Relaxed structures from a DFT study of interstitial H in amorphous InGaZnO4 (cooled at 3 K/ps)

They can include metastable forms and reference structures, such as a clean host or a free molecule. Learned potentials proposed many of the starting structures, and made any amorphous part.

A periodic cell (Ga24HIn24O96Zn24, charge -1), relaxed in r2SCAN:
169
Lattice="12.899 0 0 0 12.899 0 0 0 12.899" pbc="T T T"
O 11.259 3.376 0.046
O 5.216 3.821 0.233
O 5.485 6.612 0.226
O 1.802 2.881 0.288
O 7.865 4.56 0.288
O 2.294 7.795 0.504
O 8.091 8.164 0.483
O 11.015 8.566 0.496
O 8.66 10.965 0.71
O 0.248 5.257 0.82
Ga 9.638 7.349 0.915
Zn 2.093 0.903 1.045
O 6.919 1.688 1.08
Ga 6.277 5.126 1.059
In 4.423 8.356 1.134
O 3.351 10.315 1.1
Zn 3.556 3.509 1.155
Zn 1.509 9.623 1.175
In 8.428 0.181 1.29
Ga 5.23 1.074 1.267
Zn 10.373 10.178 1.319
In 9.776 4.333 1.385
In 0.003 3.284 1.461
Ga 11.575 0.207 1.65
O 5.329 12.134 1.604
In 1.799 6.208 1.784
Zn 7.576 9.547 1.861
O 0.202 1.241 2.041
O 3.685 1.743 2.014
O 10.126 1.19 2.169
Ga 3.747 11.51 2.42
O 11.307 11.458 2.4
O 2.943 4.673 2.488
O 9.598 6.364 2.487
O 5.822 9.097 2.58
O 2.221 12.499 2.721
O 11.423 3.962 2.808
O 6.129 5.432 2.84
O 3.424 7.366 2.836
O 9.288 9.386 2.917
O 8.64 3.638 2.98
O 1.268 9.604 3.06
O 8.046 12.154 3.151
O 0.752 6.773 3.493
Ga 1.078 0.742 3.675
O 5.648 1.426 3.658
Zn 10.136 2.41 3.72
Zn 12.002 5.582 3.672
In 7.987 5.477 3.816
Zn 7.194 2.536 3.854
In 4.198 5.632 3.869
In 9.757 11.267 3.908
Zn 6.299 12.492 3.942
Zn 9.99 8.015 4.034
Ga 2.045 8.154 3.978
Ga 3.872 1.99 4.111
O 1.933 2.272 4.075
O 4.588 11.296 4.082
Ga 5.102 9.419 4.234
O 12.722 12.618 4.538
In 0.208 10.467 4.608
O 4.106 3.669 4.895
O 3.505 8.875 4.943
O 11.123 10.008 4.931
O 8.674 1.834 4.982
O 11.293 6.904 4.975
O 8.44 7.041 5.075
O 11.419 2.106 5.221
O 7.214 4.06 5.215
O 0.013 4.588 5.34
Zn 1.914 3.807 5.369
O 6.394 9.291 5.501
Zn 3.355 11.942 5.533
O 2.381 5.803 5.647
O 5.215 6.261 5.579
O 3.581 0.909 5.719
O 1.006 8.566 5.654
O 6.969 12.367 5.786
Ga 11.639 0.427 5.875
O 10.004 12.349 5.908
Zn 5.567 4.197 6.049
In 0.353 6.615 5.968
Zn 6.711 7.443 6.025
O 1.58 11.201 6.091
Ga 8.411 0.488 6.169
Ga 11.658 3.612 6.213
Zn 9.882 6.508 6.292
O 10.052 4.52 6.355
Zn 8.451 3.345 6.504
In 2.622 9.36 6.825
Zn 10.499 10.269 6.754
H 9.375 9.164 6.86
In 6.263 10.814 6.899
O 4.163 10.886 6.972
O 1.844 2.934 7.193
In 3.737 6.008 7.19
Ga 3.061 1.569 7.386
O 12.503 0.552 7.469
O 7.924 1.597 7.599
O 5.324 4.714 7.86
O 7.096 7.217 7.888
O 3.529 7.875 7.945
O 0.116 6.272 8.036
O 11.824 10.709 8.013
In 0.797 11.851 8.033
O 11.888 3.505 8.068
O 10.087 7.022 8.14
O 7.767 10.385 8.24
O 4.599 2.131 8.255
Zn 6.188 1.074 8.546
O 8.383 4.164 8.461
Zn 10.279 4.873 8.457
O 2.66 0.154 8.631
In 0.951 4.367 8.556
In 8.578 8.426 8.635
O 2.171 10.374 8.742
O 5.707 12.134 8.728
Zn 11.765 1.68 8.849
Ga 3.941 11.37 8.822
O 2.951 4.964 8.896
In 6.775 5.57 9.127
Ga 4.328 3.69 9.243
Zn 11.739 7.157 9.246
Ga 8.517 2.527 9.332
O 5.056 9.785 9.369
O 9.952 1.389 9.598
Ga 4.218 8.189 9.613
Ga 6.689 10.61 9.74
Ga 11.31 10.711 9.773
O 7.149 1.59 10.216
O 10.798 5.487 10.244
O 5.292 6.909 10.328
O 11.445 8.902 10.285
O 0.094 11.584 10.251
O 3.148 2.752 10.533
O 5.741 4.13 10.452
O 7.827 9.137 10.513
O 9.821 11.384 10.54
O 12.487 1.59 10.636
O 0.565 4.247 10.618
Zn 8.479 0.014 10.662
O 7.963 6.385 10.67
O 2.729 8.4 10.712
O 3.609 11.53 10.782
In 3.243 0.735 10.865
In 1.854 10.335 10.858
O 8.955 3.438 11.076
Ga 9.192 5.251 11.298
O 6.985 11.618 11.256
O 0.166 7.074 11.449
Ga 0.052 0.071 11.522
Ga 2.02 3.765 11.564
Zn 4.754 5.382 11.63
In 10.591 1.86 11.652
Ga 2.007 7.067 11.718
In 6.753 7.791 11.769
Zn 8.636 10.41 11.786
In 12.105 5.187 11.884
O 2.82 5.425 11.956
Ga 12.168 8.62 11.967
In 7.043 2.74 12.078
O 1.739 0.076 12.222
O 4.731 0.648 12.347
O 8.832 0.991 12.319
O 0.544 9.881 12.426
In 5.146 11.401 12.413
O 5.48 9.352 12.488
O 11.582 0.099 12.728
O 10.197 5.895 12.769

A periodic cell (Ga24HIn24O96Zn24, charge -1), relaxed in HSE06:
169
Lattice="12.899 0 0 0 12.899 0 0 0 12.899" pbc="T T T"
O 11.249 3.386 0.038
O 5.234 3.817 0.226
O 5.499 6.613 0.231
O 1.799 2.897 0.289
O 7.873 4.542 0.314
O 2.314 7.772 0.51
O 8.099 8.19 0.452
O 11.007 8.575 0.485
O 8.664 10.974 0.703
O 0.265 5.251 0.809
Ga 9.631 7.356 0.889
Zn 2.094 0.922 1.039
O 6.915 1.653 1.047
Ga 6.281 5.122 1.056
In 4.434 8.352 1.149
O 3.354 10.279 1.148
Ga 5.22 1.055 1.185
Zn 3.566 3.503 1.154
Zn 1.521 9.61 1.182
In 8.44 0.178 1.29
Zn 10.37 10.184 1.328
In 12.887 3.288 1.435
In 9.777 4.346 1.394
O 5.31 12.127 1.551
Ga 11.575 0.224 1.654
In 1.803 6.202 1.787
Zn 7.587 9.551 1.859
O 0.199 1.262 2.045
O 3.716 1.733 1.986
O 10.123 1.199 2.168
Ga 3.758 11.521 2.411
O 11.29 11.482 2.4
O 2.98 4.697 2.466
O 9.563 6.39 2.471
O 5.832 9.09 2.585
O 2.231 12.507 2.706
O 11.428 3.98 2.785
O 6.132 5.43 2.836
O 3.426 7.37 2.849
O 9.293 9.4 2.929
O 8.65 3.654 2.991
O 1.221 9.586 3.064
O 8.062 12.163 3.15
O 0.77 6.761 3.49
Ga 1.096 0.751 3.66
O 5.654 1.439 3.701
Zn 10.131 2.411 3.725
Zn 12.03 5.573 3.685
In 7.972 5.471 3.815
Zn 7.196 2.552 3.885
In 4.207 5.638 3.86
In 9.766 11.274 3.909
Zn 9.953 7.962 3.992
Ga 2.038 8.159 3.976
Zn 6.32 12.515 3.956
Ga 3.89 1.993 4.13
O 1.963 2.269 4.068
O 4.606 11.314 4.068
Ga 5.1 9.434 4.227
O 12.755 12.633 4.542
In 0.221 10.476 4.616
O 4.105 3.682 4.892
O 3.489 8.92 4.922
O 11.146 10.061 4.94
O 8.674 1.85 5.005
O 11.296 6.906 4.968
O 8.431 7.02 5.071
O 11.416 2.115 5.23
O 7.215 4.076 5.232
O 0.009 4.59 5.348
Zn 1.917 3.801 5.382
O 6.368 9.291 5.511
Zn 3.365 11.938 5.535
O 5.191 6.27 5.574
O 3.569 0.907 5.73
O 2.365 5.797 5.675
O 1.016 8.553 5.661
O 6.997 12.357 5.794
Ga 11.654 0.434 5.865
O 10.012 12.375 5.898
Zn 5.559 4.219 6.048
In 0.355 6.613 5.975
Zn 6.699 7.443 6.026
O 1.582 11.192 6.095
Ga 8.421 0.497 6.182
Ga 11.66 3.616 6.225
Zn 9.892 6.511 6.288
O 10.059 4.524 6.383
Zn 8.45 3.355 6.521
In 2.628 9.358 6.817
Zn 10.528 10.279 6.755
H 9.386 9.171 6.883
In 6.256 10.824 6.891
O 4.164 10.882 6.976
O 1.838 2.929 7.205
In 3.724 6.01 7.195
Ga 3.057 1.569 7.395
O 12.497 0.531 7.47
O 7.924 1.591 7.615
O 5.307 4.73 7.859
O 7.1 7.192 7.886
O 3.528 7.876 7.938
O 0.1 6.262 8.03
O 11.835 10.707 8.034
In 0.796 11.842 8.028
O 11.897 3.498 8.072
O 10.073 7.035 8.142
O 7.736 10.362 8.226
O 4.594 2.135 8.258
O 8.378 4.157 8.482
Zn 10.274 4.876 8.464
O 2.658 0.15 8.635
Zn 6.18 1.073 8.571
In 0.944 4.368 8.56
In 8.556 8.422 8.612
O 2.165 10.373 8.731
O 5.697 12.127 8.729
Zn 11.762 1.672 8.849
Ga 3.935 11.364 8.824
O 2.936 4.956 8.883
In 6.762 5.565 9.134
Ga 4.314 3.692 9.239
Zn 11.726 7.167 9.235
Ga 8.511 2.52 9.344
O 5.037 9.785 9.384
O 9.949 1.396 9.611
Ga 4.203 8.187 9.61
Ga 6.679 10.591 9.728
Ga 11.322 10.704 9.789
O 7.15 1.595 10.237
O 10.792 5.492 10.253
O 5.287 6.923 10.33
O 11.476 8.901 10.293
O 0.099 11.58 10.264
O 5.72 4.139 10.437
O 3.134 2.741 10.527
O 7.818 9.115 10.492
O 9.823 11.362 10.54
O 12.472 1.581 10.639
O 0.56 4.247 10.62
Zn 8.489 0.006 10.679
O 7.929 6.35 10.699
O 2.706 8.385 10.697
In 3.226 0.727 10.848
In 1.844 10.313 10.836
O 3.58 11.518 10.783
O 8.952 3.436 11.088
O 6.984 11.596 11.239
Ga 9.193 5.246 11.299
Ga 0.055 0.073 11.524
O 0.169 7.066 11.477
Ga 2.019 3.763 11.558
Zn 4.758 5.387 11.632
In 10.595 1.86 11.655
Ga 2.009 7.059 11.727
In 6.741 7.794 11.763
Zn 8.627 10.39 11.78
In 12.106 5.189 11.882
O 2.823 5.42 11.934
Ga 12.18 8.615 11.976
In 7.069 2.743 12.089
O 1.739 0.108 12.214
O 4.733 0.623 12.289
O 8.857 0.983 12.327
O 0.567 9.862 12.422
In 5.146 11.386 12.377
O 5.465 9.346 12.49
O 11.599 0.114 12.738
O 10.193 5.891 12.772

A periodic cell (Ga24HIn24O96Zn24, charge -1), relaxed in r2SCAN:
169
Lattice="12.899 0 0 0 12.899 0 0 0 12.899" pbc="T T T"
O 11.244 3.435 0.006
O 5.29 3.747 0.224
O 5.453 6.581 0.201
O 1.834 2.885 0.262
O 7.894 4.598 0.25
O 2.287 7.817 0.492
O 8.042 8.198 0.523
O 11.006 8.62 0.571
O 0.277 5.262 0.742
O 8.832 10.966 0.774
Ga 9.622 7.421 0.9
Zn 2.101 0.903 1.039
Ga 6.277 5.115 1.027
Zn 3.594 3.483 1.125
In 4.386 8.376 1.147
O 3.331 10.364 1.058
Ga 5.231 1.049 1.229
O 6.951 1.62 1.204
Zn 1.474 9.673 1.154
In 8.477 0.098 1.407
In 0.009 3.297 1.393
In 9.817 4.402 1.373
Zn 10.484 10.227 1.643
O 5.302 12.123 1.596
Ga 11.7 0.083 1.713
In 1.803 6.216 1.762
Zn 7.6 9.647 1.927
O 0.243 1.286 2.017
O 3.718 1.734 2.021
O 10.195 0.956 2.313
O 11.93 11.27 2.288
O 3.011 4.704 2.412
O 9.613 6.37 2.44
Ga 3.721 11.514 2.425
O 5.812 9.117 2.57
O 11.449 3.957 2.774
O 6.159 5.428 2.808
O 3.416 7.372 2.833
O 2.213 12.522 2.755
O 8.673 3.629 2.939
O 9.282 9.348 2.998
O 1.368 9.596 3.041
O 7.923 11.862 3.158
O 0.742 6.754 3.46
Ga 1.108 0.838 3.669
Zn 10.119 2.358 3.704
Zn 12.06 5.537 3.68
O 5.668 1.424 3.766
Zn 7.185 2.583 3.839
In 8.02 5.505 3.768
In 4.222 5.651 3.837
Zn 10.103 7.965 4.016
Ga 2.025 8.146 4.009
Zn 6.266 12.484 3.958
Ga 3.899 2.005 4.125
O 1.978 2.352 4.053
O 4.559 11.295 4.088
Ga 5.088 9.42 4.229
In 0.082 10.648 4.25
O 12.727 12.759 4.513
In 9.146 10.869 4.589
O 4.151 3.698 4.87
O 11.174 9.919 4.899
O 8.624 1.905 5.015
O 11.296 6.822 5.005
O 8.483 7.047 5.045
O 3.524 8.838 4.952
O 11.354 2.156 5.243
O 7.258 4.136 5.197
Zn 1.95 3.818 5.388
O 0.034 4.568 5.363
O 6.395 9.298 5.491
Zn 3.271 11.939 5.5
O 2.391 5.787 5.629
O 5.239 6.301 5.553
O 3.546 0.907 5.712
O 1.024 8.49 5.664
Ga 11.583 0.444 5.84
O 7.137 12.223 5.75
O 9.967 12.466 5.899
Zn 5.599 4.25 6.012
In 0.351 6.592 5.988
Zn 6.766 7.453 5.992
O 1.507 11.165 5.977
H 9.014 9.817 6.124
Ga 8.412 0.55 6.209
Ga 11.666 3.626 6.235
Zn 9.849 6.547 6.368
Zn 8.445 3.403 6.516
O 10.091 4.597 6.519
In 2.59 9.374 6.779
Zn 10.735 9.61 6.757
In 6.251 10.793 6.93
O 4.146 10.92 6.956
O 1.849 2.933 7.2
In 3.744 6.052 7.154
O 12.47 0.502 7.441
Ga 3.048 1.55 7.389
O 7.865 1.61 7.638
O 5.298 4.728 7.82
O 7.362 7.04 7.791
O 10.265 7.888 7.804
O 3.555 7.914 7.919
In 0.723 11.764 7.926
O 12.882 6.223 8.037
O 11.776 10.588 8.013
O 11.918 3.402 8.086
O 4.58 2.135 8.264
O 7.729 10.256 8.275
O 8.382 4.135 8.483
Zn 10.365 4.613 8.542
O 2.654 0.14 8.62
Zn 6.153 1.092 8.617
In 0.945 4.359 8.555
O 2.136 10.375 8.697
O 5.735 12.131 8.724
Ga 3.916 11.395 8.799
Zn 11.767 1.565 8.866
O 2.923 5.01 8.859
In 8.5 8.361 8.856
In 6.75 5.538 9.111
Ga 4.278 3.714 9.209
Zn 11.678 7.275 9.178
Ga 8.49 2.499 9.355
O 5.049 9.812 9.365
O 9.94 1.386 9.632
Ga 4.197 8.221 9.605
Ga 6.678 10.638 9.783
Ga 11.253 10.711 9.763
O 10.714 5.64 10.116
O 0.039 11.585 10.224
O 7.138 1.595 10.289
O 5.318 6.955 10.281
O 11.339 8.916 10.35
O 5.681 4.174 10.405
O 3.083 2.775 10.489
O 0.514 4.268 10.609
O 7.982 6.479 10.59
O 7.797 9.186 10.632
O 9.783 11.413 10.551
Zn 8.458 0.02 10.748
O 12.483 1.571 10.651
O 2.695 8.414 10.678
In 3.199 0.755 10.848
In 1.811 10.349 10.809
O 3.574 11.542 10.753
O 8.986 3.473 11.061
Ga 9.139 5.291 11.288
O 6.962 11.625 11.323
O 0.138 7.131 11.449
Ga 0.025 0.038 11.537
Ga 1.987 3.796 11.552
Zn 4.732 5.408 11.585
In 10.603 1.851 11.681
Ga 1.979 7.099 11.712
In 12.066 5.265 11.827
In 6.712 7.804 11.814
O 2.806 5.452 11.904
Zn 8.682 10.431 11.869
Ga 12.119 8.664 12.012
O 1.723 0.07 12.219
In 7.151 2.673 12.195
O 4.702 0.649 12.331
O 8.822 1.038 12.408
O 0.535 9.904 12.397
In 5.063 11.382 12.42
O 5.392 9.33 12.459
O 10.186 5.973 12.703
O 11.579 0.141 12.771

A periodic cell (Ga24HIn24O96Zn24, charge -1), relaxed in HSE06:
169
Lattice="12.899 0 0 0 12.899 0 0 0 12.899" pbc="T T T"
O 11.245 3.439 0.004
O 5.323 3.72 0.219
O 5.481 6.573 0.199
O 1.834 2.903 0.255
O 7.917 4.564 0.279
O 2.323 7.79 0.491
O 8.066 8.219 0.479
O 11.01 8.616 0.555
O 0.296 5.261 0.737
O 8.821 10.971 0.779
Ga 9.627 7.417 0.871
Zn 2.101 0.92 1.03
Ga 6.289 5.096 1.015
Zn 3.609 3.47 1.111
O 3.346 10.331 1.108
Ga 5.229 1.03 1.191
O 6.954 1.573 1.186
In 4.406 8.367 1.167
Zn 1.504 9.644 1.152
In 8.491 0.089 1.418
In 0.006 3.305 1.372
In 9.826 4.405 1.387
Zn 10.491 10.225 1.623
O 5.296 12.111 1.568
Ga 11.701 0.111 1.71
In 1.816 6.21 1.763
Zn 7.617 9.616 1.922
O 0.249 1.307 2.015
O 3.729 1.718 1.994
O 10.196 0.974 2.305
O 11.899 11.305 2.299
O 3.059 4.728 2.373
O 9.579 6.385 2.423
Ga 3.733 11.527 2.427
O 5.832 9.099 2.586
O 11.462 3.977 2.752
O 6.165 5.419 2.794
O 3.419 7.375 2.846
O 2.217 12.519 2.762
O 8.684 3.637 2.955
O 9.305 9.352 2.995
O 1.301 9.563 3.035
O 7.969 11.907 3.203
O 0.768 6.732 3.459
Ga 1.123 0.855 3.657
Zn 10.105 2.349 3.718
Zn 12.086 5.534 3.69
O 5.663 1.436 3.765
In 7.999 5.483 3.768
In 4.237 5.65 3.818
Zn 7.181 2.589 3.876
O 1.999 2.361 4.043
Zn 10.04 7.889 3.962
Ga 2.011 8.15 4.011
Zn 6.285 12.503 3.978
Ga 3.908 2.011 4.137
O 4.578 11.308 4.08
Ga 5.089 9.432 4.228
In 0.089 10.696 4.219
O 12.747 12.792 4.519
In 9.218 10.88 4.567
O 4.153 3.71 4.859
O 3.502 8.89 4.924
O 11.209 10.001 4.923
O 8.619 1.919 5.044
O 11.296 6.837 4.994
O 8.464 7.016 5.037
O 7.25 4.141 5.217
O 11.34 2.166 5.259
Zn 1.944 3.807 5.406
O 0.017 4.568 5.372
O 5.212 6.31 5.54
O 6.357 9.295 5.52
Zn 3.278 11.938 5.501
O 3.526 0.912 5.714
O 2.369 5.765 5.666
O 1.048 8.455 5.686
Ga 11.583 0.453 5.84
O 7.07 12.294 5.797
O 9.96 12.49 5.9
Zn 5.582 4.269 6.015
In 0.351 6.579 6.001
Zn 6.749 7.448 5.995
O 1.505 11.158 5.969
H 8.983 9.838 6.071
Ga 8.403 0.557 6.224
Ga 11.652 3.633 6.248
Zn 9.856 6.553 6.354
Zn 8.437 3.413 6.54
O 10.088 4.608 6.544
Zn 10.777 9.61 6.749
In 2.597 9.376 6.769
In 6.237 10.816 6.919
O 4.141 10.924 6.964
O 1.836 2.919 7.214
In 3.728 6.058 7.156
O 12.462 0.48 7.444
Ga 3.05 1.55 7.398
O 7.872 1.613 7.662
O 5.285 4.763 7.817
O 7.355 7.037 7.799
O 10.245 7.911 7.795
O 3.555 7.918 7.909
In 0.709 11.742 7.903
O 12.858 6.206 8.033
O 11.778 10.591 8.035
O 11.913 3.394 8.091
O 4.587 2.157 8.242
O 7.705 10.277 8.259
O 8.381 4.13 8.51
O 2.674 0.144 8.634
Zn 6.149 1.099 8.633
In 0.935 4.355 8.556
Zn 10.364 4.599 8.564
O 2.122 10.383 8.682
O 5.719 12.136 8.739
O 2.904 4.999 8.841
In 8.471 8.397 8.803
Ga 3.906 11.402 8.803
Zn 11.759 1.553 8.866
In 6.743 5.541 9.118
Ga 4.265 3.722 9.198
Zn 11.657 7.273 9.173
Ga 8.484 2.492 9.373
O 5.031 9.82 9.372
Ga 4.186 8.227 9.596
O 9.934 1.382 9.65
Ga 6.661 10.642 9.771
Ga 11.262 10.703 9.783
O 10.713 5.641 10.131
O 0.039 11.578 10.242
O 7.139 1.601 10.316
O 5.313 6.978 10.28
O 5.652 4.196 10.382
O 11.374 8.911 10.353
O 3.078 2.758 10.478
O 12.47 1.564 10.649
O 0.512 4.265 10.608
O 7.949 6.436 10.627
O 7.782 9.168 10.595
O 9.783 11.386 10.562
O 2.676 8.404 10.657
Zn 8.473 0.011 10.765
In 3.193 0.744 10.844
In 1.801 10.332 10.785
O 3.549 11.526 10.762
O 8.998 3.465 11.075
Ga 9.143 5.281 11.294
O 6.961 11.605 11.316
Ga 0.029 0.043 11.535
Ga 1.993 3.792 11.537
O 0.148 7.116 11.472
Zn 4.739 5.424 11.577
In 10.611 1.854 11.685
Ga 1.988 7.092 11.712
In 12.075 5.262 11.83
In 6.707 7.806 11.798
O 2.812 5.446 11.874
Zn 8.66 10.409 11.867
Ga 12.14 8.653 12.014
O 1.721 0.096 12.213
In 7.201 2.651 12.225
O 4.695 0.614 12.307
O 8.847 1.031 12.42
O 0.564 9.878 12.391
In 5.062 11.366 12.405
O 5.395 9.324 12.478
O 10.192 5.958 12.71
O 11.595 0.156 12.774
